Relaxed structures from a DFT study of an N vacancy near the interface of Si3N4 on the polar faces of GaN

They can include metastable forms and reference structures, such as a clean host or a free molecule. Learned potentials proposed many of the starting structures, and made any amorphous part.

A reaction's end (Ga75H23N145Si50, charge +1), relaxed in r2SCAN:
293
Lattice="11.4786 0 0 -0.4415 11.4701 0 -0.2932 -0.2245 23.9293" pbc="T T T"
H 7.209 10.321 0.023
N 10.167 1.227 0.439
N 0.042 6.626 0.542
N 9.193 4.4 0.686
N 1.689 0.433 0.839
N 6.995 1.968 0.791
N 3.844 2.711 0.841
N 0.769 3.562 0.836
N 6.134 4.98 0.758
N 2.17 8.86 0.829
N 10.541 9.635 0.777
N 4.31 11.091 0.787
N 3.062 5.779 0.856
N 8.306 7.356 0.919
N 5.266 8.08 0.888
N 7.415 10.407 1.008
Ga 8.74 2.5 1.245
Ga 10.137 7.84 1.339
Ga 9.232 10.972 1.305
Ga 0.405 1.678 1.358
Ga 5.696 3.174 1.408
Ga 10.958 4.874 1.416
Ga 4.756 6.264 1.408
Ga 1.791 7.032 1.362
Ga 0.842 10.184 1.38
Ga 6.532 0.281 1.452
Ga 3.374 0.901 1.456
Ga 2.589 4.09 1.459
Ga 7.849 5.561 1.451
Ga 3.919 9.338 1.492
Ga 6.999 8.616 1.55
N 0.351 1.756 3.332
N 8.79 2.52 3.262
N 10.965 4.846 3.335
N 1.692 7.102 3.347
N 10.101 7.856 3.303
N 9.213 10.949 3.286
N 6.528 0.213 3.401
N 3.47 0.962 3.405
N 5.651 3.275 3.366
N 2.568 4.018 3.402
N 7.87 5.561 3.373
N 4.811 6.329 3.381
N 3.906 9.375 3.41
N 0.81 10.134 3.356
N 6.996 8.623 3.456
Ga 1.675 0.464 3.975
Ga 10.083 1.251 3.973
Ga 7.008 2.013 3.954
Ga 3.897 2.752 4.019
Ga 0.801 3.527 3.986
Ga 9.207 4.282 3.974
Ga 6.098 5.045 4.016
Ga 3.022 5.821 3.979
Ga -0.054 6.616 4.006
Ga 8.345 7.346 4.005
Ga 2.118 8.874 4.013
Ga 10.523 9.658 3.96
Ga 7.448 10.438 3.993
Ga 4.339 11.169 4.048
Ga 5.225 8.095 4.053
N 1.674 0.484 5.95
N 10.075 1.251 5.936
N 6.995 2.013 5.927
N 0.801 3.544 5.943
N 9.206 4.302 5.928
N 3.013 5.832 5.95
N 8.328 7.364 5.949
N 10.511 9.668 5.923
N 7.435 10.433 5.946
N 3.892 2.773 5.971
N 6.103 5.057 5.962
N -0.072 6.607 5.956
N 5.214 8.117 5.992
N 2.121 8.898 5.965
N 4.332 11.18 5.992
Ga 6.548 0.234 6.583
Ga 3.439 0.995 6.594
Ga 0.36 1.766 6.587
Ga 8.75 2.522 6.573
Ga 5.662 3.27 6.587
Ga 2.567 4.052 6.593
Ga 10.969 4.817 6.581
Ga 7.872 5.575 6.558
Ga 4.773 6.323 6.601
Ga 1.702 7.112 6.589
Ga 10.087 7.894 6.578
Ga 6.992 8.646 6.567
Ga 3.884 9.395 6.603
Ga 0.793 10.174 6.589
Ga 9.194 10.941 6.577
N 6.529 0.231 8.549
N 3.437 1.009 8.548
N 8.741 2.537 8.53
N 5.652 3.272 8.545
N 10.979 4.835 8.541
N 7.862 5.593 8.501
N 1.705 7.132 8.545
N 10.084 7.919 8.53
N 6.977 8.654 8.519
N 9.177 10.952 8.535
N 0.357 1.784 8.555
N 2.565 4.062 8.56
N 4.773 6.322 8.559
N 3.876 9.392 8.554
N 0.786 10.184 8.568
Ga 9.194 4.336 9.122
Ga -0.067 6.64 9.135
Ga 8.312 7.378 9.115
Ga 5.217 8.115 9.142
Ga 1.68 0.507 9.187
Ga 10.067 1.264 9.163
Ga 6.98 2.013 9.176
Ga 3.882 2.787 9.207
Ga 0.818 3.557 9.223
Ga 6.114 5.048 9.16
Ga 2.998 5.841 9.208
Ga 2.114 8.911 9.197
Ga 10.49 9.704 9.199
Ga 7.415 10.43 9.169
Ga 4.303 11.184 9.156
N 8.321 7.399 11.038
N 1.672 0.523 11.141
N 10.045 1.28 11.107
N 9.199 4.381 11.054
N 6.126 5.018 11.123
N -0.059 6.692 11.07
N 5.217 8.089 11.096
N 7.388 10.425 11.143
N 4.257 11.145 11.098
N 6.984 1.997 11.152
N 3.877 2.794 11.171
N 0.819 3.582 11.226
N 2.98 5.869 11.174
N 2.1 8.941 11.207
N 10.451 9.764 11.21
Ga 6.453 0.198 11.71
Ga 8.767 2.602 11.683
Ga 10.963 4.915 11.651
Ga 7.865 5.644 11.725
Ga 4.785 6.287 11.72
Ga 10.065 7.928 11.716
Ga 6.985 8.617 11.704
Ga 3.915 9.346 11.728
Ga 0.761 10.241 11.745
Ga 3.434 0.996 11.828
Ga 0.326 1.774 11.814
Ga 5.652 3.24 11.765
Ga 1.664 7.149 11.816
Ga 9.081 11.043 11.821
Ga 2.593 4.094 11.925
H 3.539 1.005 13.403
H 0.245 1.535 13.35
N 8.998 2.952 13.539
H 0.664 10.354 13.51
N 6.111 0.018 13.554
N 10.855 5.236 13.603
N 8.125 5.778 13.645
N 5.014 6.113 13.624
N 10.018 7.851 13.624
N 7.013 8.284 13.599
N 2.959 4.304 13.807
N 1.393 7.351 13.78
N 4.098 8.674 13.805
N 9.048 -0.022 13.897
N 5.593 3.125 13.876
H 0.046 4.565 14.012
H 6.568 3.389 14.068
Si 9.198 4.571 14.089
Si 8.432 7.424 14.156
Si 5.557 7.594 14.227
H 4.316 9.607 14.192
Si -0.216 6.88 14.296
H 0.488 2.634 14.426
Si 4.572 4.643 14.367
H 9.348 10.931 14.421
Si 5.681 1.343 14.621
H 2.189 9.694 14.634
Si 6.989 11.158 14.605
Si 8.896 1.698 14.686
Si 2.599 8.125 14.669
N 0.595 3.354 15.147
Si 0.925 10.484 15.181
N 7.324 1.363 15.281
Si 2.208 3.877 15.277
N 1.607 0.682 15.457
N 9.255 4.282 15.748
N 10.714 10.549 15.65
N 3.401 2.7 15.83
N 4.711 0.437 15.907
N 10.166 1.774 15.875
N 5.755 7.621 15.935
N 8.512 7.848 15.863
N 6.627 10.158 15.92
N -0.359 6.773 16.032
N 4.725 4.812 16.094
Si -0.042 0.724 16.239
Si 10.663 3.404 16.172
Si 3.07 1.131 16.263
N 2.9 7.865 16.307
H 9.091 5.052 16.385
N 1.978 5.221 16.409
Si 7.092 8.58 16.454
Si 9.828 7.55 16.921
N 1.313 9.884 16.854
Si 5.317 10.843 16.93
Si 4.561 3.314 16.982
Si 4.492 7.87 17.009
H 6.476 2.063 17.096
Si 3.477 5.372 17.226
Si 0.525 5.713 17.168
Si -0.32 10.124 17.286
N 4.279 9.547 17.523
N -0.369 4.169 17.611
Si 2.552 9.105 17.642
N 5.721 2.341 17.727
H 6.849 5.997 17.841
N 2.599 1.317 17.898
N -0.096 0.254 17.965
N 10.322 8.875 17.953
N 9.428 6.388 18.098
N 6.876 0.097 18.183
N 3.513 3.962 18.193
N 4.167 6.625 18.163
N 7.107 8.747 18.164
H 2.062 0.572 18.32
H 8.775 2.094 18.646
N 0.639 6.713 18.599
Si 7.955 5.944 18.807
Si 2.701 2.686 18.93
Si 7.399 10.341 18.898
N 9.692 2.162 19.082
Si 10.094 3.847 19.051
Si 5.918 1.246 19.167
N 8.388 4.379 19.349
Si 10.407 0.645 19.398
Si 10.598 6.474 19.387
N 2.147 8.81 19.357
N 9.014 10.644 19.495
Si 6.538 8.097 19.743
Si 10.136 9.263 19.654
Si 4.328 6.228 19.879
N 4.999 -0.118 19.958
N 1.345 2.99 19.971
Si 1.637 7.226 19.963
N 3.878 2.24 20.078
N 10.965 4.934 20.075
N 5.467 4.852 20.187
N 2.602 5.822 20.287
N 7.529 6.825 20.252
N 9.927 7.737 20.325
N 4.933 7.893 20.306
N 6.673 9.728 20.332
N 6.439 2.427 20.386
N 2.167 0.289 20.504
Si 7.148 3.992 20.453
Si 1.16 4.615 20.623
N 0 9.859 20.601
Si 1.746 10.033 20.601
Si 3.801 0.697 20.799
Si 4.929 3.317 20.764
Si 4.808 9.703 20.828
N 11.014 0.91 21.124
Si 1.154 1.566 21.06
H -0.36 10.676 21.112
Si 8.723 7.34 21.48
H 0.193 8.203 21.523
N 0.732 7.338 21.566
N 3.16 9.851 21.694
Si 7.289 10.069 21.933
N 8.387 0.26 22.143
N 7.381 4.276 22.184
N 0.798 4.804 22.326
N 8.233 8.717 22.324
N 4.525 3.609 22.409
N 9.572 5.996 22.36
N 5.554 10.127 22.42
H 7.584 0.803 22.481
N 4.095 0.92 22.472
Si 9.821 1.239 22.496
N 1.689 2.274 22.542
N 10.136 3.012 22.514
H 5.503 6.1 22.551
Si -0.14 6.212 22.656
Si 8.986 4.374 22.842
Si 5.795 4.705 22.938
Si 0.394 3.329 23.045
Si 4.071 10.812 22.972
Si 3.439 2.384 23.053
H 1.938 8.634 23.736
H 10.178 9.393 23.685
H 7.957 7.293 23.839
H 5.008 7.912 23.798

A reaction's end (Ga75H23N145Si50, charge +1), relaxed in HSE06:
293
Lattice="11.4786 0 0 -0.4415 11.4701 0 -0.2932 -0.2245 23.9293" pbc="T T T"
H 7.189 10.325 0.028
N 10.163 1.222 0.446
N 0.029 6.617 0.546
N 9.185 4.394 0.688
N 6.99 1.966 0.813
N 3.839 2.712 0.842
N 0.761 3.555 0.837
N 6.127 4.979 0.755
N 2.162 8.858 0.837
N 10.534 9.63 0.786
N 4.309 11.091 0.795
N 1.684 0.43 0.866
N 3.052 5.777 0.878
N 8.3 7.353 0.923
N 5.258 8.078 0.893
N 7.408 10.404 1.01
Ga 8.736 2.497 1.247
Ga 10.128 7.835 1.343
Ga 9.223 10.966 1.306
Ga 0.398 1.676 1.362
Ga 5.69 3.176 1.407
Ga 10.95 4.867 1.412
Ga 7.842 5.558 1.447
Ga 4.749 6.261 1.408
Ga 1.779 7.03 1.364
Ga 0.834 10.179 1.389
Ga 6.529 0.278 1.461
Ga 3.373 0.902 1.456
Ga 2.579 4.084 1.458
Ga 3.912 9.337 1.493
Ga 6.992 8.614 1.551
N 0.342 1.753 3.338
N 8.782 2.518 3.265
N 10.955 4.841 3.331
N 10.091 7.852 3.308
N 9.204 10.945 3.29
N 6.522 0.21 3.407
N 3.464 0.96 3.407
N 5.643 3.274 3.367
N 2.559 4.013 3.402
N 7.861 5.557 3.371
N 4.805 6.326 3.381
N 1.681 7.099 3.351
N 3.897 9.372 3.413
N 0.8 10.129 3.366
N 6.987 8.62 3.456
Ga 1.668 0.462 3.969
Ga 10.072 1.249 3.969
Ga 6.999 2.012 3.951
Ga 3.89 2.751 4.016
Ga 0.791 3.526 3.983
Ga 9.198 4.28 3.972
Ga 6.09 5.042 4.016
Ga 3.015 5.817 3.972
Ga -0.064 6.609 4.001
Ga 8.332 7.341 4.003
Ga 2.11 8.87 4.013
Ga 10.512 9.654 3.961
Ga 7.438 10.433 3.992
Ga 4.332 11.166 4.044
Ga 5.217 8.09 4.051
N 10.061 1.25 5.931
N 6.984 2.011 5.927
N 0.792 3.545 5.939
N 9.194 4.3 5.928
N 3.006 5.827 5.944
N -0.083 6.601 5.949
N 8.312 7.358 5.947
N 10.499 9.662 5.928
N 7.421 10.427 5.945
N 1.666 0.48 5.952
N 3.885 2.773 5.967
N 6.092 5.055 5.963
N 5.206 8.11 5.989
N 2.112 8.892 5.969
N 4.326 11.177 5.986
Ga 6.538 0.233 6.581
Ga 3.438 0.994 6.578
Ga 0.345 1.769 6.568
Ga 8.737 2.521 6.57
Ga 5.653 3.269 6.586
Ga 2.559 4.05 6.589
Ga 10.957 4.814 6.579
Ga 7.859 5.57 6.559
Ga 4.763 6.32 6.604
Ga 1.692 7.099 6.576
Ga 10.072 7.88 6.565
Ga 6.98 8.64 6.569
Ga 3.882 9.392 6.591
Ga 0.784 10.168 6.579
Ga 9.177 10.941 6.562
N 6.517 0.231 8.548
N 3.442 1.01 8.531
N 0.338 1.793 8.534
N 8.729 2.536 8.528
N 5.643 3.272 8.545
N 10.965 4.832 8.539
N 7.847 5.586 8.503
N 1.691 7.112 8.529
N 10.063 7.897 8.515
N 6.964 8.649 8.523
N 3.877 9.39 8.539
N 9.153 10.955 8.519
N 2.556 4.057 8.558
N 4.76 6.321 8.564
N 0.774 10.175 8.579
Ga 1.678 0.535 9.12
Ga 10.053 1.263 9.149
Ga 9.182 4.335 9.126
Ga -0.078 6.634 9.137
Ga 8.291 7.367 9.118
Ga 10.442 9.682 9.141
Ga 6.968 2.012 9.177
Ga 3.878 2.788 9.204
Ga 0.807 3.563 9.216
Ga 6.101 5.046 9.168
Ga 2.987 5.834 9.214
Ga 5.205 8.113 9.154
Ga 2.129 8.878 9.15
Ga 7.395 10.427 9.167
Ga 4.295 11.178 9.157
N 8.297 7.391 11.041
N 1.667 0.537 11.075
N 10.038 1.273 11.096
N 9.19 4.38 11.058
N 6.11 5.018 11.132
N -0.07 6.689 11.071
N 5.192 8.097 11.11
N 7.373 10.421 11.143
N 4.25 11.138 11.1
N 6.975 1.998 11.153
N 3.871 2.792 11.169
N 0.812 3.584 11.221
N 2.965 5.871 11.176
N 2.104 8.915 11.162
N 10.418 9.742 11.154
Ga 0.758 10.218 11.38
Ga 6.443 0.201 11.719
Ga 8.76 2.599 11.681
Ga 10.953 4.915 11.66
Ga 7.85 5.636 11.741
Ga 4.769 6.292 11.731
Ga 10.043 7.91 11.714
Ga 6.964 8.612 11.715
Ga 3.427 0.991 11.81
Ga 0.32 1.777 11.779
Ga 5.643 3.24 11.777
Ga 3.893 9.351 11.771
Ga 9.068 11.038 11.8
Ga 2.591 4.096 11.928
Ga 1.649 7.144 11.856
H 0.298 1.496 13.321
H 0.448 11.002 13.341
H 3.466 0.972 13.384
H 0.149 10.298 13.397
N 9.026 2.94 13.53
N 6.129 0.056 13.569
N 10.853 5.245 13.613
N 4.995 6.144 13.628
N 9.973 7.853 13.619
N 6.969 8.284 13.609
N 8.119 5.759 13.661
N 2.968 4.306 13.807
N 1.358 7.394 13.781
N 3.996 8.778 13.836
N 9.064 -0.041 13.902
N 5.605 3.141 13.894
H 0.049 4.584 14.025
H 6.577 3.417 14.076
Si 9.212 4.56 14.094
Si 8.392 7.414 14.168
Si 5.476 7.644 14.232
H 4.278 9.7 14.201
Si -0.233 6.908 14.295
H 0.53 2.617 14.43
Si 4.568 4.671 14.377
H 9.352 10.899 14.412
Si 6.999 11.166 14.62
Si 5.723 1.371 14.654
Si 8.938 1.689 14.687
Si 2.403 8.389 14.737
N 0.628 3.337 15.146
N 7.368 1.367 15.295
Si 2.227 3.892 15.283
N 1.696 0.593 15.464
Si 1.165 10.331 15.469
N 9.28 4.229 15.745
N -0.601 10.45 15.712
N 10.243 1.725 15.833
N 3.421 2.714 15.831
N 4.75 0.455 15.93
N 5.725 7.645 15.931
N 8.492 7.844 15.874
N 6.635 10.168 15.936
N -0.371 6.793 16.037
N 4.712 4.832 16.105
Si 0.031 0.657 16.209
Si 10.701 3.365 16.171
Si 3.112 1.144 16.276
N 2.86 7.935 16.346
H 9.111 4.983 16.397
N 1.97 5.231 16.412
Si 7.075 8.582 16.462
Si 9.82 7.566 16.931
Si 4.561 3.333 16.995
Si 4.461 7.884 16.996
Si 5.335 10.847 16.958
H 6.478 2.075 17.121
Si 3.461 5.389 17.233
Si 0.513 5.725 17.171
N 1.392 10.002 17.181
Si -0.292 10.137 17.398
N -0.367 4.168 17.607
N 4.321 9.544 17.581
N 5.716 2.352 17.739
H 6.85 6.019 17.849
Si 2.613 9.089 17.787
N 2.605 1.344 17.897
N -0.125 0.278 17.97
N 10.318 8.872 17.991
N 9.435 6.389 18.104
N 6.876 0.109 18.206
N 3.512 3.979 18.204
N 4.145 6.644 18.171
N 7.112 8.752 18.174
H 2.133 0.564 18.327
N 0.646 6.717 18.615
H 8.72 2.121 18.785
Si 7.961 5.955 18.813
Si 2.708 2.694 18.938
Si 7.397 10.344 18.91
Si 10.092 3.858 19.043
N 9.684 2.18 19.092
Si 5.901 1.257 19.181
Si 10.399 0.659 19.398
N 8.385 4.391 19.354
Si 10.603 6.479 19.394
N 2.201 8.761 19.471
N 9.011 10.65 19.514
Si 6.535 8.098 19.745
Si 10.125 9.26 19.686
Si 4.322 6.231 19.883
N 5.002 -0.123 19.976
N 1.355 2.986 19.983
Si 1.637 7.199 20.004
N 3.894 2.228 20.074
N 10.969 4.934 20.075
N 5.464 4.857 20.201
N 2.601 5.8 20.31
N 7.528 6.825 20.257
N 9.926 7.73 20.348
N 4.937 7.89 20.322
N 6.672 9.724 20.342
N 6.439 2.439 20.39
N 2.17 0.277 20.516
Si 7.139 4.012 20.454
Si 1.158 4.608 20.63
N 0.003 9.855 20.617
Si 1.752 10.018 20.645
Si 3.802 0.689 20.813
Si 4.931 3.315 20.771
Si 4.813 9.702 20.843
N 11.016 0.908 21.131
Si 1.157 1.56 21.062
H -0.35 10.694 21.096
Si 8.715 7.33 21.488
H 0.18 8.181 21.527
N 0.719 7.318 21.584
N 3.172 9.864 21.73
Si 7.295 10.061 21.938
N 8.396 0.248 22.155
N 7.373 4.279 22.187
N 0.786 4.792 22.332
N 8.227 8.705 22.334
N 4.518 3.608 22.411
N 9.561 5.984 22.368
N 5.564 10.132 22.43
H 7.591 0.793 22.478
N 4.098 0.926 22.482
Si 9.825 1.231 22.504
N 1.686 2.268 22.547
N 10.129 3.002 22.525
H 5.49 6.099 22.552
Si -0.157 6.195 22.66
Si 8.978 4.365 22.846
Si 5.788 4.704 22.934
Si 0.384 3.318 23.047
Si 4.083 10.821 22.981
Si 3.434 2.385 23.054
H 1.93 8.635 23.747
H 10.172 9.387 23.697
H 7.956 7.297 23.844
H 5 7.91 23.805

A reaction's end (Ga75H23N145Si50, charge +1), relaxed in HSE06:
293
Lattice="11.4786 0 0 -0.4415 11.4701 0 -0.2932 -0.2245 23.9293" pbc="T T T"
H 7.203 10.318 0.028
N 10.161 1.226 0.444
N 0.032 6.625 0.54
N 9.187 4.399 0.687
N 6.99 1.967 0.816
N 3.838 2.71 0.842
N 0.762 3.561 0.837
N 6.127 4.979 0.758
N 2.162 8.859 0.841
N 10.534 9.634 0.79
N 4.304 11.087 0.786
N 1.683 0.432 0.865
N 3.053 5.778 0.882
N 8.301 7.356 0.926
N 5.26 8.078 0.9
N 7.409 10.404 1.011
Ga 8.735 2.499 1.251
Ga 10.13 7.839 1.348
Ga 9.223 10.97 1.313
Ga 0.399 1.679 1.364
Ga 5.689 3.175 1.413
Ga 10.953 4.873 1.415
Ga 4.75 6.262 1.416
Ga 1.78 7.032 1.369
Ga 0.835 10.182 1.395
Ga 6.526 0.276 1.459
Ga 3.372 0.9 1.46
Ga 2.581 4.085 1.464
Ga 7.843 5.56 1.451
Ga 3.912 9.336 1.5
Ga 6.994 8.615 1.56
N 0.343 1.755 3.339
N 8.785 2.519 3.269
N 10.958 4.845 3.336
N 10.095 7.854 3.312
N 9.206 10.948 3.295
N 6.522 0.209 3.409
N 3.466 0.96 3.41
N 5.644 3.275 3.372
N 2.561 4.014 3.408
N 7.864 5.559 3.375
N 4.806 6.327 3.389
N 1.683 7.1 3.355
N 3.9 9.373 3.418
N 0.803 10.132 3.369
N 6.99 8.621 3.465
Ga 1.67 0.464 3.977
Ga 10.076 1.25 3.98
Ga 7.001 2.011 3.955
Ga 3.891 2.749 4.025
Ga 0.793 3.526 3.992
Ga 9.201 4.282 3.977
Ga 6.092 5.043 4.021
Ga 3.015 5.819 3.981
Ga -0.061 6.613 4.013
Ga 8.338 7.343 4.011
Ga 2.111 8.872 4.021
Ga 10.515 9.656 3.969
Ga 7.442 10.436 4.002
Ga 5.218 8.093 4.06
Ga 4.333 11.167 4.055
N 10.068 1.249 5.943
N 6.988 2.011 5.931
N 0.794 3.542 5.949
N 9.199 4.3 5.933
N 10.504 9.665 5.932
N 1.669 0.482 5.955
N 3.886 2.771 5.977
N 6.097 5.055 5.968
N 3.006 5.83 5.954
N -0.079 6.605 5.963
N 8.321 7.361 5.956
N 5.208 8.114 5.999
N 2.115 8.895 5.974
N 7.429 10.43 5.954
N 4.326 11.178 6
Ga 6.542 0.232 6.589
Ga 3.433 0.992 6.598
Ga 0.354 1.764 6.591
Ga 8.743 2.519 6.577
Ga 5.656 3.267 6.591
Ga 2.561 4.05 6.596
Ga 10.962 4.815 6.587
Ga 7.865 5.572 6.564
Ga 4.766 6.32 6.606
Ga 1.696 7.108 6.594
Ga 10.08 7.891 6.584
Ga 6.985 8.643 6.574
Ga 3.879 9.392 6.609
Ga 0.787 10.172 6.594
Ga 9.188 10.938 6.584
N 8.734 2.535 8.534
N 5.646 3.269 8.549
N 10.972 4.832 8.547
N 7.856 5.589 8.508
N 10.077 7.916 8.537
N 6.971 8.651 8.526
N 9.17 10.949 8.543
N 6.524 0.228 8.555
N 3.432 1.005 8.554
N 0.351 1.781 8.559
N 2.559 4.06 8.565
N 4.766 6.318 8.564
N 1.698 7.128 8.551
N 3.871 9.388 8.561
N 0.78 10.181 8.574
Ga 9.188 4.333 9.128
Ga -0.074 6.637 9.141
Ga 8.305 7.375 9.121
Ga 5.212 8.111 9.147
Ga 1.674 0.505 9.189
Ga 10.06 1.262 9.166
Ga 6.973 2.01 9.181
Ga 3.877 2.785 9.209
Ga 0.812 3.555 9.226
Ga 6.107 5.045 9.165
Ga 2.991 5.838 9.214
Ga 2.108 8.906 9.199
Ga 10.483 9.7 9.204
Ga 7.408 10.426 9.176
Ga 4.298 11.181 9.161
N 8.314 7.395 11.044
N 1.668 0.519 11.144
N 10.038 1.276 11.111
N 9.194 4.377 11.06
N 6.12 5.014 11.128
N -0.067 6.688 11.078
N 5.211 8.083 11.102
N 4.254 11.138 11.104
N 6.978 1.994 11.157
N 3.872 2.792 11.174
N 0.814 3.58 11.228
N 2.974 5.868 11.18
N 2.094 8.936 11.211
N 10.445 9.76 11.218
N 7.382 10.42 11.152
Ga 6.448 0.196 11.717
Ga 8.761 2.598 11.688
Ga 10.957 4.911 11.656
Ga 7.859 5.639 11.73
Ga 4.78 6.281 11.727
Ga 10.056 7.923 11.723
Ga 6.978 8.611 11.712
Ga 3.908 9.338 11.727
Ga 0.757 10.237 11.735
Ga 3.432 0.993 11.826
Ga 0.321 1.772 11.812
Ga 5.646 3.237 11.77
Ga 1.656 7.146 11.824
Ga 9.075 11.042 11.825
Ga 2.587 4.092 11.928
H 3.542 1.004 13.408
H 0.242 1.527 13.352
N 8.993 2.95 13.543
H 0.665 10.348 13.529
N 6.11 0.028 13.563
N 10.852 5.23 13.608
N 8.122 5.77 13.648
N 5.01 6.1 13.631
N 10.006 7.84 13.63
N 7.003 8.27 13.607
N 2.949 4.302 13.814
N 1.381 7.356 13.788
N 4.089 8.661 13.811
N 9.04 -0.016 13.909
N 5.582 3.119 13.886
H 0.037 4.56 14.022
H 6.555 3.386 14.081
Si 9.198 4.567 14.091
Si 8.422 7.412 14.163
Si 5.546 7.582 14.232
H 4.311 9.589 14.199
Si -0.227 6.875 14.301
H 0.489 2.63 14.442
Si 4.559 4.633 14.376
H 9.338 10.942 14.434
Si 5.674 1.347 14.629
H 2.201 9.699 14.645
Si 6.981 11.169 14.616
Si 8.892 1.701 14.696
Si 2.589 8.126 14.678
N 0.593 3.352 15.158
Si 0.92 10.48 15.187
N 7.318 1.366 15.291
Si 2.203 3.881 15.287
N 1.605 0.677 15.468
N 9.253 4.276 15.748
N 10.711 10.553 15.654
N 3.395 2.703 15.834
N 4.706 0.444 15.912
N 10.168 1.774 15.878
N 5.747 7.619 15.94
N 8.501 7.842 15.869
N 6.619 10.16 15.924
N -0.372 6.767 16.035
N 4.708 4.811 16.102
Si -0.041 0.722 16.244
Si 10.66 3.403 16.176
Si 3.066 1.134 16.269
N 2.895 7.858 16.314
H 9.086 5.041 16.387
N 1.966 5.22 16.421
Si 7.081 8.581 16.453
Si 9.819 7.544 16.925
N 1.301 9.873 16.851
Si 5.31 10.845 16.933
Si 4.547 3.314 16.989
Si 4.487 7.872 17.015
H 6.454 2.05 17.1
Si 3.465 5.375 17.233
Si 0.507 5.71 17.174
Si -0.328 10.122 17.287
N 4.267 9.548 17.516
N -0.382 4.173 17.615
Si 2.544 9.098 17.638
N 5.702 2.333 17.729
N 2.587 1.324 17.9
H 6.842 6.003 17.851
N -0.1 0.249 17.969
N 10.311 8.872 17.952
N 9.424 6.383 18.104
N 6.856 0.098 18.188
N 3.508 3.965 18.204
N 4.16 6.626 18.168
N 7.094 8.751 18.164
H 2.045 0.583 18.318
N 0.629 6.714 18.6
H 8.765 2.099 18.684
Si 7.951 5.946 18.815
Si 2.7 2.684 18.938
Si 7.385 10.344 18.897
N 9.695 2.167 19.084
Si 10.088 3.852 19.054
Si 5.894 1.252 19.171
Si 10.405 0.645 19.401
N 8.383 4.383 19.358
Si 10.593 6.477 19.393
N 2.141 8.807 19.354
N 9.004 10.647 19.49
Si 10.126 9.265 19.648
Si 6.53 8.098 19.742
Si 4.32 6.229 19.88
N 4.994 -0.122 19.962
N 1.35 2.995 19.981
Si 1.627 7.225 19.959
N 3.886 2.226 20.073
N 10.964 4.936 20.078
N 5.459 4.854 20.202
N 2.594 5.825 20.288
N 7.521 6.826 20.255
N 9.915 7.742 20.326
N 4.926 7.896 20.304
N 6.666 9.727 20.332
N 6.432 2.434 20.383
N 2.158 0.29 20.502
Si 7.137 4.001 20.458
Si 1.157 4.622 20.626
N -0.005 9.861 20.587
Si 1.74 10.034 20.591
Si 3.793 0.685 20.806
Si 4.926 3.312 20.768
Si 4.804 9.706 20.825
N 11.01 0.909 21.129
Si 1.15 1.569 21.062
H -0.363 10.675 21.101
Si 8.712 7.34 21.479
H 0.17 8.191 21.5
N 0.714 7.331 21.552
N 3.156 9.863 21.685
Si 7.284 10.064 21.932
N 8.389 0.251 22.151
N 7.374 4.276 22.187
N 0.79 4.803 22.329
N 8.219 8.711 22.327
N 4.518 3.601 22.411
N 9.562 5.994 22.359
N 5.548 10.127 22.416
H 7.583 0.798 22.468
N 4.084 0.917 22.476
Si 9.82 1.235 22.505
N 1.683 2.274 22.546
N 10.13 3.009 22.522
H 5.486 6.093 22.553
Si -0.153 6.207 22.651
Si 8.979 4.372 22.845
Si 5.787 4.699 22.937
Si 0.385 3.328 23.047
Si 4.067 10.812 22.97
Si 3.431 2.381 23.055
H 10.173 9.392 23.701
H 7.957 7.299 23.847
H 5.004 7.91 23.812
H 1.928 8.637 23.751
